Relaxed structures from a DFT study of Re on Mo's site beside a vacancy of Se in free-standing monolayer 2H-MoSe2

They can include metastable forms and reference structures, such as a clean host or a free molecule. Learned potentials proposed many of the starting structures, and made any amorphous part.

A slab (Mo35ReSe71, charge -1, net moment 2 μB), relaxed in r2SCAN+rVV10:
107
Lattice="19.822 0 0 -9.911 17.1663 0 0 0 19" pbc="T T F"
Se -0.001 1.885 7.757
Se 3.328 1.907 7.826
Se 16.494 1.907 7.829
Se -1.656 4.765 7.845
Se 1.654 4.765 7.844
Se -8.253 16.215 7.829
Se 8.252 16.215 7.831
Se 6.614 1.91 7.905
Se 9.911 1.909 7.923
Se 13.208 1.91 7.907
Se 4.958 4.771 7.902
Se 8.26 4.771 7.927
Se 11.562 4.77 7.927
Se 14.863 4.771 7.904
Se -3.305 7.626 7.913
Se -0.001 7.63 7.899
Se 3.304 7.626 7.912
Se 6.607 7.632 7.928
Se 9.911 7.633 7.934
Se 13.214 7.632 7.929
Se -4.958 10.49 7.927
Se -1.653 10.489 7.919
Se 1.652 10.489 7.919
Se 4.957 10.491 7.927
Se 8.258 10.494 7.926
Se 11.563 10.493 7.926
Se -3.299 13.346 7.914
Se 0 13.348 7.919
Se 3.299 13.347 7.915
Se -6.609 13.354 7.904
Se 6.608 13.354 7.904
Se 9.91 13.353 7.894
Se -4.94 16.205 7.882
Se -1.646 16.211 7.913
Se 1.647 16.211 7.914
Se 4.94 16.206 7.884
Re 0 0.035 9.391
Mo -1.619 2.808 9.427
Mo 1.619 2.807 9.424
Mo 3.296 0.013 9.5
Mo 16.526 0.014 9.503
Mo 4.937 2.856 9.541
Mo 14.884 2.856 9.543
Mo -3.288 5.698 9.546
Mo -0.001 5.693 9.522
Mo 3.287 5.698 9.544
Mo -8.271 14.342 9.531
Mo 8.27 14.342 9.532
Mo 6.602 0 9.557
Mo 9.911 -0.001 9.575
Mo 13.219 0 9.559
Mo 8.254 2.858 9.577
Mo 11.567 2.859 9.578
Mo 6.6 5.719 9.576
Mo 9.911 5.722 9.587
Mo 13.221 5.719 9.578
Mo -4.95 8.579 9.581
Mo -1.649 8.574 9.566
Mo 1.648 8.574 9.566
Mo 4.949 8.579 9.58
Mo 8.257 8.588 9.587
Mo 11.564 8.588 9.587
Mo -3.303 11.445 9.577
Mo 0 11.441 9.576
Mo 3.302 11.445 9.577
Mo -6.612 11.459 9.577
Mo 6.611 11.459 9.577
Mo 9.911 11.461 9.573
Mo -4.958 14.313 9.557
Mo -1.653 14.305 9.572
Mo 1.652 14.305 9.573
Mo 4.958 14.313 9.558
Se -8.337 16.347 11.125
Se 8.338 16.346 11.126
Se 3.21 1.901 11.162
Se 6.576 1.905 11.215
Se 9.91 1.905 11.233
Se 13.245 1.905 11.217
Se 16.612 1.902 11.164
Se -1.601 4.654 11.158
Se 1.6 4.652 11.156
Se 4.926 4.749 11.21
Se 14.895 4.75 11.213
Se 8.249 4.763 11.236
Se 11.571 4.764 11.237
Se -3.286 7.596 11.221
Se 0 7.585 11.204
Se 3.285 7.595 11.22
Se 6.598 7.625 11.237
Se 9.91 7.633 11.243
Se 13.223 7.625 11.238
Se -4.957 10.495 11.233
Se -1.651 10.479 11.229
Se 1.65 10.478 11.229
Se 4.956 10.495 11.233
Se 8.261 10.509 11.236
Se 11.561 10.509 11.236
Se -6.631 13.396 11.212
Se -3.313 13.36 11.225
Se -0.001 13.352 11.23
Se 3.312 13.359 11.226
Se 6.63 13.396 11.213
Se 9.911 13.401 11.204
Se -4.989 16.232 11.192
Se -1.662 16.216 11.225
Se 1.661 16.216 11.226
Se 4.988 16.232 11.194

A slab (Mo35ReSe71, charge -1), relaxed in r2SCAN+rVV10:
107
Lattice="19.822 0 0 -9.911 17.1663 0 0 0 19" pbc="T T F"
Se 0 1.848 7.743
Se -8.235 16.183 7.808
Se 8.233 16.183 7.809
Se 3.258 1.936 7.885
Se 6.594 1.914 7.926
Se 9.912 1.913 7.947
Se 13.229 1.914 7.928
Se 16.564 1.936 7.888
Se -1.656 4.762 7.853
Se 1.655 4.762 7.852
Se 4.947 4.765 7.924
Se 8.255 4.763 7.95
Se 14.875 4.764 7.926
Se -3.303 7.621 7.923
Se 3.303 7.621 7.922
Se 6.603 7.62 7.941
Se 9.911 7.618 7.948
Se 13.219 7.619 7.941
Se 0 7.653 7.89
Se -4.955 10.483 7.931
Se -1.654 10.5 7.92
Se 1.654 10.5 7.92
Se 4.954 10.484 7.931
Se 8.255 10.476 7.929
Se 11.566 10.475 7.929
Se -6.601 13.339 7.9
Se 6.6 13.339 7.902
Se 9.91 13.326 7.88
Se -3.301 13.355 7.92
Se 0 13.361 7.927
Se 3.302 13.355 7.921
Se -4.952 16.219 7.892
Se -1.652 16.222 7.931
Se 1.652 16.222 7.932
Se 4.952 16.219 7.895
Se 11.568 4.763 7.951
Re 9.909 17.133 9.34
Mo 3.263 -0.001 9.508
Mo -1.468 2.884 9.474
Mo 1.469 2.885 9.472
Mo 0 5.718 9.514
Mo 8.27 14.321 9.52
Mo 11.551 14.321 9.519
Mo 6.648 17.164 9.51
Mo 6.588 0.004 9.574
Mo 9.911 0.002 9.593
Mo 13.233 0.003 9.577
Mo 4.919 2.861 9.563
Mo 8.244 2.854 9.6
Mo 11.578 2.854 9.601
Mo 14.903 2.86 9.566
Mo -3.276 5.697 9.565
Mo 3.275 5.697 9.564
Mo 6.591 5.715 9.597
Mo 9.911 5.714 9.607
Mo 13.231 5.714 9.598
Mo -4.947 8.576 9.589
Mo -1.648 8.584 9.567
Mo 1.648 8.584 9.567
Mo 4.947 8.576 9.589
Mo 8.255 8.578 9.597
Mo 11.567 8.578 9.597
Mo -6.61 11.45 9.578
Mo -3.305 11.449 9.58
Mo 0 11.45 9.578
Mo 3.305 11.449 9.581
Mo 6.61 11.449 9.579
Mo 9.911 11.444 9.571
Mo -4.966 14.315 9.56
Mo -1.656 14.311 9.582
Mo 1.656 14.311 9.583
Mo 4.965 14.315 9.562
Se 3.137 1.922 11.144
Se 16.686 1.921 11.147
Se -8.361 16.317 11.113
Se 8.361 16.316 11.115
Se 6.558 1.902 11.238
Se 13.263 1.902 11.241
Se -1.559 4.702 11.207
Se 1.56 4.701 11.206
Se 4.913 4.747 11.234
Se 14.909 4.747 11.237
Se -3.279 7.603 11.229
Se 0 7.605 11.203
Se 3.279 7.602 11.228
Se -4.956 10.495 11.237
Se -1.651 10.488 11.231
Se 1.651 10.488 11.231
Se 4.955 10.495 11.238
Se 8.26 10.502 11.239
Se 11.562 10.502 11.239
Se -6.635 13.388 11.211
Se -3.321 13.364 11.229
Se -0.001 13.356 11.237
Se 3.32 13.364 11.231
Se 6.634 13.388 11.212
Se 9.911 13.383 11.195
Se -5.011 16.235 11.2
Se -1.669 16.218 11.238
Se 1.668 16.218 11.24
Se 5.011 16.235 11.203
Se 9.91 1.904 11.253
Se 8.244 4.76 11.256
Se 11.577 4.76 11.257
Se 6.593 7.624 11.252
Se 9.911 7.628 11.256
Se 13.228 7.624 11.252

A slab (Mo35ReSe71, charge -1), relaxed in HSE06:
107
Lattice="19.6876 0 0 -9.8438 17.05 0 0 0 19" pbc="T T F"
Se 0 1.841 7.746
Se -8.17 16.073 7.815
Se 8.17 16.073 7.814
Se 3.238 1.925 7.894
Se 6.551 1.903 7.938
Se 13.136 1.903 7.937
Se 16.449 1.924 7.892
Se -1.647 4.731 7.853
Se 1.648 4.731 7.854
Se 4.917 4.734 7.934
Se 14.77 4.734 7.933
Se -3.283 7.57 7.929
Se 0 7.605 7.892
Se 3.283 7.57 7.929
Se -4.921 10.413 7.939
Se -1.644 10.431 7.926
Se 1.643 10.431 7.926
Se 4.921 10.413 7.939
Se 8.2 10.405 7.938
Se 11.488 10.405 7.938
Se -6.554 13.248 7.909
Se 6.554 13.248 7.908
Se 9.844 13.237 7.889
Se -3.278 13.266 7.929
Se 0 13.272 7.934
Se 3.278 13.266 7.928
Se -4.916 16.11 7.904
Se -1.64 16.114 7.942
Se 1.64 16.114 7.941
Se 4.916 16.11 7.902
Se 9.843 1.902 7.958
Se 8.2 4.733 7.962
Se 11.488 4.733 7.961
Se 6.56 7.569 7.951
Se 9.844 7.567 7.959
Se 13.127 7.57 7.95
Re 9.844 17.016 9.338
Mo 3.244 0.002 9.511
Mo 16.443 0.002 9.51
Mo -1.461 2.87 9.466
Mo 1.46 2.869 9.467
Mo 0 5.682 9.506
Mo -8.213 14.224 9.52
Mo 8.213 14.224 9.519
Mo 6.545 0.005 9.579
Mo 9.844 0.004 9.597
Mo 13.143 0.005 9.577
Mo 4.887 2.845 9.566
Mo 8.189 2.837 9.605
Mo 11.499 2.837 9.604
Mo 14.801 2.845 9.565
Mo -3.254 5.658 9.563
Mo 3.254 5.658 9.564
Mo 6.547 5.678 9.601
Mo 9.844 5.677 9.612
Mo 13.14 5.678 9.6
Mo -4.914 8.518 9.59
Mo -1.637 8.527 9.564
Mo 1.637 8.527 9.564
Mo 4.914 8.518 9.59
Mo 8.199 8.521 9.601
Mo 11.488 8.521 9.601
Mo -6.565 11.372 9.58
Mo -3.282 11.372 9.581
Mo 0 11.373 9.577
Mo 3.282 11.372 9.58
Mo 6.565 11.372 9.58
Mo 9.844 11.367 9.572
Mo -4.931 14.219 9.563
Mo -1.644 14.215 9.584
Mo 1.644 14.215 9.584
Mo 4.931 14.219 9.561
Se 3.116 1.912 11.137
Se 16.572 1.912 11.136
Se -8.303 16.204 11.108
Se 8.302 16.204 11.108
Se 6.513 1.892 11.235
Se 9.844 1.893 11.25
Se 13.175 1.891 11.234
Se -1.546 4.671 11.195
Se 1.545 4.671 11.196
Se 4.879 4.718 11.231
Se 14.808 4.717 11.229
Se -3.255 7.551 11.219
Se 0 7.553 11.191
Se 3.255 7.551 11.22
Se 6.548 7.575 11.248
Se 13.139 7.575 11.247
Se -4.921 10.424 11.231
Se -1.639 10.416 11.222
Se 1.639 10.416 11.222
Se 4.921 10.425 11.231
Se 8.204 10.433 11.234
Se 11.483 10.433 11.234
Se -6.59 13.298 11.205
Se -3.297 13.274 11.224
Se 0 13.265 11.23
Se 3.297 13.274 11.224
Se 6.59 13.298 11.204
Se 9.844 13.295 11.188
Se -4.976 16.126 11.197
Se -1.657 16.109 11.235
Se 1.658 16.109 11.234
Se 4.976 16.126 11.196
Se 8.188 4.73 11.254
Se 11.5 4.73 11.254
Se 9.844 7.579 11.253

A slab (Mo35ReSe71, charge -1), relaxed in HSE06:
107
Lattice="19.6876 0 0 -9.8438 17.05 0 0 0 19" pbc="T T F"
Se 0 1.861 7.768
Se 3.28 1.897 7.842
Se 16.407 1.897 7.842
Se -1.646 4.749 7.836
Se 1.646 4.749 7.836
Se -8.179 16.078 7.812
Se 8.178 16.078 7.812
Se 6.561 1.897 7.911
Se 9.844 1.897 7.93
Se 13.126 1.897 7.911
Se 4.92 4.737 7.91
Se 8.202 4.735 7.933
Se 11.485 4.735 7.934
Se 14.767 4.737 7.91
Se -3.283 7.579 7.914
Se 0 7.594 7.898
Se 3.283 7.579 7.914
Se 6.561 7.575 7.931
Se 9.844 7.573 7.938
Se 13.126 7.575 7.931
Se -4.922 10.416 7.927
Se -1.642 10.425 7.919
Se 1.641 10.425 7.919
Se 4.922 10.416 7.927
Se 8.201 10.411 7.925
Se 11.487 10.411 7.925
Se 9.844 13.244 7.886
Se -6.557 13.251 7.899
Se -3.276 13.258 7.916
Se 0 13.263 7.922
Se 3.276 13.258 7.916
Se 6.556 13.251 7.899
Se -4.911 16.097 7.887
Se -1.637 16.104 7.919
Se 1.637 16.104 7.92
Se 4.911 16.097 7.887
Mo -1.565 2.846 9.429
Mo 1.565 2.846 9.429
Re 9.844 17.028 9.352
Mo 4.896 2.837 9.538
Mo 14.791 2.837 9.538
Mo -3.26 5.666 9.543
Mo 0 5.668 9.511
Mo 3.26 5.666 9.543
Mo -8.21 14.229 9.515
Mo -4.926 14.212 9.55
Mo 4.926 14.212 9.55
Mo 8.21 14.229 9.515
Mo -6.588 17.047 9.496
Mo 6.587 17.047 9.496
Mo 6.552 0.001 9.555
Mo 9.844 0 9.573
Mo 13.135 0.001 9.556
Mo 8.194 2.837 9.576
Mo 11.493 2.837 9.576
Mo 6.552 5.679 9.575
Mo 9.844 5.679 9.585
Mo 13.135 5.679 9.575
Mo -4.917 8.52 9.575
Mo -1.639 8.524 9.559
Mo 1.639 8.524 9.559
Mo 4.917 8.52 9.575
Mo 8.2 8.524 9.582
Mo 11.487 8.524 9.583
Mo -6.566 11.374 9.569
Mo -3.281 11.369 9.571
Mo 0 11.368 9.57
Mo 3.281 11.369 9.571
Mo 6.566 11.374 9.569
Mo 9.844 11.37 9.562
Mo -1.643 14.21 9.569
Mo 1.643 14.21 9.569
Se 3.161 1.896 11.132
Se 16.526 1.896 11.133
Se -8.29 16.209 11.106
Se 8.29 16.209 11.106
Se 6.522 1.892 11.207
Se 9.844 1.892 11.224
Se 13.165 1.892 11.207
Se -1.578 4.656 11.164
Se 1.578 4.656 11.164
Se 4.887 4.716 11.201
Se 8.191 4.729 11.228
Se 11.496 4.729 11.228
Se 14.8 4.716 11.201
Se 0 7.546 11.188
Se -3.263 7.55 11.208
Se 3.263 7.55 11.208
Se 6.552 7.571 11.228
Se 9.844 7.577 11.232
Se 13.135 7.571 11.228
Se -4.923 10.423 11.22
Se -1.64 10.413 11.217
Se 1.64 10.413 11.217
Se 4.923 10.423 11.22
Se 8.205 10.432 11.221
Se 11.482 10.432 11.221
Se -6.586 13.298 11.196
Se -3.293 13.27 11.213
Se 0 13.264 11.219
Se 3.293 13.27 11.213
Se 6.586 13.298 11.196
Se 9.844 13.298 11.18
Se -4.964 16.12 11.179
Se -1.654 16.108 11.215
Se 1.654 16.108 11.215
Se 4.963 16.12 11.18

A slab (Mo35ReSe71, charge -2, net moment 1 μB), relaxed in r2SCAN+rVV10:
107
Lattice="19.822 0 0 -9.911 17.1663 0 0 0 19" pbc="T T F"
Se 0.014 1.882 7.749
Se 3.366 1.918 7.808
Se 16.507 1.894 7.835
Se -1.65 4.758 7.842
Se 1.667 4.766 7.834
Se 8.193 16.168 7.776
Se 6.63 1.913 7.907
Se 9.919 1.909 7.928
Se 13.215 1.905 7.907
Se 4.973 4.779 7.899
Se 8.27 4.775 7.934
Se 11.57 4.771 7.936
Se 14.873 4.765 7.909
Se -3.305 7.626 7.917
Se 0 7.63 7.894
Se 3.306 7.63 7.91
Se 6.613 7.638 7.935
Se 9.916 7.636 7.944
Se 13.218 7.632 7.937
Se -4.964 10.497 7.932
Se -1.658 10.488 7.921
Se 1.646 10.487 7.919
Se 4.952 10.485 7.93
Se 8.259 10.497 7.932
Se 11.561 10.501 7.936
Se -3.305 13.347 7.918
Se -0.008 13.343 7.919
Se 3.284 13.335 7.912
Se 6.591 13.338 7.906
Se -6.622 13.376 7.904
Se 9.906 13.363 7.894
Se -4.929 16.206 7.865
Se -1.644 16.208 7.912
Se 1.636 16.203 7.912
Se 4.913 16.189 7.873
Se -8.295 16.28 7.868
Re 19.629 0.032 9.374
Mo -1.584 2.802 9.432
Mo 1.667 2.8 9.391
Mo 3.355 0.056 9.492
Mo 14.893 2.846 9.541
Mo 4.955 2.865 9.539
Mo -3.281 5.695 9.547
Mo 0.006 5.693 9.513
Mo 3.293 5.703 9.536
Mo 8.248 14.344 9.529
Mo -8.286 14.364 9.525
Mo 6.607 17.124 9.486
Mo 8.265 2.861 9.581
Mo 11.576 2.855 9.581
Mo 6.609 5.725 9.58
Mo 9.918 5.724 9.595
Mo 13.231 5.717 9.584
Mo -4.95 8.583 9.586
Mo -1.646 8.573 9.567
Mo 1.646 8.574 9.564
Mo 4.947 8.577 9.584
Mo 8.261 8.594 9.595
Mo 11.568 8.592 9.596
Mo -3.306 11.445 9.58
Mo -0.006 11.438 9.577
Mo 3.294 11.439 9.579
Mo -6.615 11.476 9.58
Mo 6.603 11.45 9.581
Mo 9.905 11.471 9.577
Mo -4.962 14.324 9.555
Mo -1.655 14.305 9.573
Mo 1.643 14.298 9.573
Mo 4.936 14.302 9.554
Mo -3.304 17.159 9.554
Mo -0.001 17.161 9.576
Mo 3.296 17.155 9.555
Se -8.389 16.425 11.05
Se 16.626 1.874 11.148
Se 1.605 4.633 11.136
Se 3.227 1.919 11.164
Se 6.587 1.901 11.214
Se 9.918 1.902 11.235
Se 13.255 1.895 11.215
Se -1.585 4.646 11.158
Se 14.909 4.738 11.213
Se 4.931 4.757 11.207
Se 8.255 4.765 11.241
Se 11.581 4.76 11.242
Se -3.281 7.595 11.222
Se 0.002 7.577 11.199
Se 3.28 7.591 11.22
Se 6.6 7.629 11.242
Se 13.229 7.626 11.244
Se -4.962 10.505 11.236
Se -1.655 10.476 11.231
Se 1.643 10.473 11.23
Se 4.948 10.49 11.237
Se 8.26 10.516 11.242
Se 11.56 10.521 11.238
Se -0.008 13.347 11.231
Se -6.645 13.425 11.208
Se -3.32 13.364 11.223
Se 3.301 13.352 11.228
Se 6.612 13.389 11.21
Se 9.907 13.422 11.2
Se -4.982 16.236 11.197
Se -1.663 16.215 11.226
Se 1.655 16.209 11.227
Se 4.972 16.22 11.187
Se 8.276 16.317 11.168
Se 9.915 7.636 11.251

A slab (Mo35ReSe71, charge -2, net moment 3 μB), relaxed in r2SCAN+rVV10:
107
Lattice="19.822 0 0 -9.911 17.1663 0 0 0 19" pbc="T T F"
Se -0.003 1.887 7.749
Se 3.322 1.912 7.831
Se 16.495 1.912 7.83
Se -1.658 4.768 7.844
Se 1.653 4.766 7.847
Se -8.255 16.214 7.829
Se 8.254 16.215 7.832
Se 6.611 1.913 7.912
Se 9.909 1.912 7.933
Se 13.205 1.913 7.911
Se 4.957 4.774 7.909
Se 8.258 4.772 7.939
Se 11.56 4.772 7.939
Se 14.861 4.773 7.909
Se -3.306 7.627 7.92
Se -0.002 7.634 7.903
Se 3.302 7.627 7.92
Se 6.605 7.633 7.941
Se 9.91 7.634 7.946
Se 13.211 7.634 7.94
Se -4.961 10.491 7.938
Se -1.656 10.491 7.928
Se 1.651 10.49 7.928
Se 4.956 10.492 7.937
Se 8.256 10.494 7.938
Se 11.561 10.494 7.938
Se -3.302 13.347 7.924
Se 3.297 13.348 7.924
Se -6.611 13.355 7.91
Se -0.002 13.35 7.928
Se 6.605 13.353 7.909
Se 9.908 13.353 7.901
Se -4.941 16.209 7.889
Se -1.649 16.213 7.923
Se 1.645 16.213 7.923
Se 4.939 16.209 7.89
Re 0.003 0.043 9.388
Mo -1.611 2.813 9.423
Mo 1.604 2.809 9.424
Mo 3.288 0.015 9.501
Mo 16.53 0.018 9.501
Mo 4.934 2.857 9.544
Mo 14.882 2.856 9.544
Mo -3.287 5.696 9.548
Mo -0.004 5.694 9.52
Mo 3.283 5.697 9.549
Mo -8.271 14.346 9.534
Mo 8.264 14.343 9.534
Mo 6.599 0.006 9.563
Mo 9.91 0.002 9.581
Mo 13.219 0.007 9.563
Mo 8.25 2.858 9.585
Mo 11.569 2.858 9.584
Mo 6.596 5.719 9.585
Mo 9.909 5.725 9.597
Mo 13.222 5.72 9.585
Mo -4.949 8.577 9.588
Mo -1.649 8.574 9.571
Mo 1.645 8.573 9.571
Mo 4.943 8.579 9.588
Mo 8.257 8.589 9.597
Mo 11.562 8.589 9.597
Mo -3.305 11.445 9.584
Mo -0.003 11.443 9.583
Mo 3.301 11.445 9.584
Mo -6.614 11.465 9.585
Mo 6.609 11.463 9.585
Mo 9.908 11.462 9.581
Mo -4.963 14.315 9.562
Mo -1.654 14.307 9.579
Mo 1.651 14.307 9.579
Mo 4.961 14.313 9.562
Se -8.341 16.349 11.126
Se 8.34 16.351 11.122
Se 3.199 1.905 11.159
Se 6.57 1.907 11.22
Se 9.91 1.907 11.238
Se 13.247 1.908 11.221
Se 16.618 1.907 11.16
Se -1.6 4.654 11.158
Se 1.594 4.652 11.157
Se 4.921 4.749 11.215
Se 14.897 4.749 11.214
Se 8.246 4.764 11.242
Se 11.572 4.763 11.242
Se -3.285 7.593 11.223
Se -0.002 7.583 11.206
Se 3.28 7.593 11.224
Se 6.595 7.625 11.243
Se 13.222 7.626 11.244
Se -4.96 10.497 11.237
Se -1.654 10.478 11.233
Se 1.648 10.478 11.233
Se 4.955 10.497 11.238
Se 8.257 10.511 11.241
Se 11.559 10.511 11.242
Se -6.634 13.402 11.216
Se -3.316 13.362 11.229
Se -0.002 13.354 11.234
Se 3.312 13.362 11.229
Se 6.629 13.399 11.217
Se 9.908 13.406 11.205
Se -4.995 16.237 11.193
Se -1.666 16.219 11.228
Se 1.662 16.219 11.229
Se 4.992 16.237 11.192
Se 9.91 7.634 11.251

A slab (Mo35ReSe71, charge -2, net moment 1 μB), relaxed in HSE06:
107
Lattice="19.6876 0 0 -9.8438 17.05 0 0 0 19" pbc="T T F"
Se -0.001 1.839 7.761
Se -1.642 4.761 7.836
Se 1.638 4.758 7.839
Se -8.158 16.068 7.81
Se 8.163 16.074 7.814
Se 3.277 1.895 7.852
Se 6.562 1.894 7.918
Se 9.843 1.895 7.94
Se 13.124 1.895 7.918
Se 16.408 1.897 7.852
Se 4.916 4.733 7.916
Se 8.2 4.732 7.944
Se 11.486 4.732 7.944
Se 14.769 4.734 7.915
Se -3.28 7.579 7.92
Se -0.001 7.616 7.885
Se 3.278 7.577 7.921
Se 6.557 7.572 7.94
Se 9.843 7.57 7.947
Se 13.128 7.573 7.939
Se -4.919 10.415 7.934
Se -1.642 10.433 7.923
Se 1.642 10.433 7.923
Se 4.919 10.415 7.935
Se 8.199 10.409 7.933
Se 11.488 10.409 7.932
Se -6.55 13.246 7.905
Se 6.551 13.248 7.906
Se 9.844 13.243 7.889
Se -3.273 13.26 7.923
Se 0 13.267 7.929
Se 3.274 13.26 7.923
Se -4.905 16.097 7.893
Se -1.635 16.104 7.928
Se 1.635 16.105 7.928
Se 4.906 16.098 7.894
Re 9.853 16.986 9.339
Mo 1.547 2.847 9.423
Mo -1.551 2.853 9.419
Mo 4.899 2.834 9.543
Mo 14.786 2.836 9.543
Mo -3.259 5.665 9.545
Mo -0.003 5.708 9.505
Mo 3.256 5.663 9.546
Mo -8.203 14.225 9.517
Mo 8.205 14.226 9.517
Mo -6.578 17.041 9.502
Mo 6.577 17.046 9.503
Mo 9.844 -0.001 9.583
Mo 13.132 -0.001 9.564
Mo 8.193 2.834 9.586
Mo 11.493 2.834 9.586
Mo 6.548 5.676 9.583
Mo 9.843 5.676 9.595
Mo 13.137 5.677 9.582
Mo -4.914 8.52 9.582
Mo -1.634 8.534 9.561
Mo 1.633 8.534 9.561
Mo 4.913 8.52 9.582
Mo 8.198 8.521 9.59
Mo 11.488 8.522 9.59
Mo -6.563 11.371 9.575
Mo -3.279 11.372 9.578
Mo 0 11.374 9.576
Mo 3.279 11.372 9.578
Mo 6.563 11.372 9.575
Mo 9.844 11.369 9.567
Mo -4.92 14.211 9.557
Mo -1.641 14.211 9.578
Mo 1.641 14.212 9.578
Mo 4.921 14.213 9.557
Mo -3.288 17.048 9.564
Se 3.148 1.902 11.13
Se 16.539 1.907 11.129
Se -8.285 16.204 11.106
Se 8.291 16.208 11.101
Se 6.52 1.888 11.216
Se 9.843 1.891 11.233
Se 13.166 1.889 11.216
Se -1.561 4.654 11.165
Se 1.556 4.653 11.164
Se 4.878 4.711 11.206
Se 8.188 4.727 11.235
Se 11.498 4.728 11.235
Se 14.806 4.713 11.205
Se -3.256 7.548 11.209
Se 3.254 7.547 11.21
Se -0.001 7.56 11.194
Se 6.547 7.57 11.234
Se 9.843 7.575 11.239
Se 13.138 7.57 11.234
Se -4.92 10.422 11.226
Se -1.639 10.417 11.222
Se 1.639 10.417 11.222
Se 4.92 10.422 11.226
Se 8.204 10.432 11.226
Se 11.482 10.432 11.226
Se -6.583 13.296 11.2
Se -3.292 13.271 11.221
Se 0 13.265 11.227
Se 3.292 13.271 11.221
Se 6.584 13.297 11.2
Se 9.844 13.299 11.18
Se -4.961 16.119 11.187
Se -1.653 16.107 11.225
Se 1.653 16.108 11.225
Se 4.961 16.121 11.187

A slab (Mo35ReSe71, charge -1), relaxed in HSE06:
107
Lattice="19.6876 0 0 -9.8438 17.05 0 0 0 19" pbc="T T F"
Se 0.001 1.839 7.745
Se -8.171 16.072 7.816
Se 8.167 16.069 7.813
Se 3.24 1.923 7.892
Se 6.552 1.901 7.937
Se 13.137 1.901 7.938
Se 16.45 1.923 7.894
Se -1.648 4.728 7.856
Se 1.648 4.732 7.853
Se 4.918 4.733 7.934
Se 14.771 4.732 7.935
Se -3.283 7.568 7.931
Se 0 7.604 7.894
Se 3.283 7.569 7.93
Se -4.921 10.411 7.94
Se -1.644 10.43 7.928
Se 1.643 10.43 7.928
Se 4.92 10.411 7.94
Se 8.199 10.403 7.939
Se 11.488 10.403 7.939
Se -6.555 13.246 7.909
Se 6.553 13.246 7.91
Se 9.843 13.235 7.89
Se -3.279 13.264 7.93
Se -0.001 13.271 7.936
Se 3.277 13.264 7.93
Se -4.917 16.109 7.903
Se -1.64 16.112 7.942
Se 1.639 16.112 7.942
Se 4.915 16.108 7.904
Se 9.844 1.9 7.958
Se 8.2 4.732 7.962
Se 11.488 4.732 7.962
Se 6.56 7.569 7.952
Se 9.844 7.566 7.96
Se 13.127 7.568 7.952
Re 9.837 17.014 9.337
Mo 3.244 0.001 9.51
Mo -1.458 2.866 9.468
Mo 1.463 2.87 9.464
Mo 0.001 5.681 9.507
Mo 8.211 14.222 9.52
Mo 11.474 14.222 9.52
Mo 6.6 17.048 9.51
Mo 6.544 0.004 9.578
Mo 9.843 0.002 9.597
Mo 13.142 0.004 9.579
Mo 4.888 2.843 9.565
Mo 8.189 2.835 9.604
Mo 11.499 2.835 9.605
Mo 14.801 2.842 9.567
Mo -3.254 5.656 9.565
Mo 3.254 5.657 9.564
Mo 6.547 5.677 9.601
Mo 9.844 5.676 9.612
Mo 13.141 5.676 9.602
Mo -4.914 8.516 9.592
Mo -1.637 8.525 9.566
Mo 1.636 8.526 9.566
Mo 4.914 8.517 9.591
Mo 8.199 8.52 9.602
Mo 11.488 8.52 9.602
Mo -6.565 11.37 9.581
Mo -3.283 11.371 9.582
Mo -0.001 11.372 9.579
Mo 3.282 11.371 9.582
Mo 6.564 11.37 9.581
Mo 9.843 11.365 9.573
Mo -4.931 14.217 9.563
Mo -1.645 14.213 9.585
Mo 1.644 14.213 9.585
Mo 4.93 14.217 9.563
Se 3.116 1.911 11.136
Se 16.572 1.909 11.137
Se -8.304 16.203 11.105
Se 8.301 16.201 11.11
Se 6.513 1.89 11.235
Se 13.174 1.89 11.236
Se -1.544 4.668 11.196
Se 1.546 4.669 11.195
Se 4.879 4.715 11.23
Se 14.808 4.715 11.231
Se -3.255 7.549 11.221
Se 3.254 7.549 11.221
Se 0 7.551 11.192
Se 6.548 7.573 11.249
Se 13.139 7.573 11.249
Se -4.922 10.423 11.233
Se -1.64 10.414 11.224
Se 1.639 10.414 11.224
Se 4.92 10.423 11.233
Se 8.204 10.432 11.235
Se 11.483 10.432 11.235
Se -6.591 13.297 11.205
Se -3.298 13.273 11.225
Se -0.001 13.264 11.232
Se 3.297 13.272 11.226
Se 6.589 13.296 11.206
Se 9.843 13.293 11.188
Se -4.977 16.125 11.196
Se -1.658 16.108 11.235
Se 1.657 16.108 11.235
Se 4.976 16.124 11.197
Se 9.844 1.892 11.25
Se 8.188 4.728 11.254
Se 11.499 4.728 11.255
Se 9.844 7.577 11.254
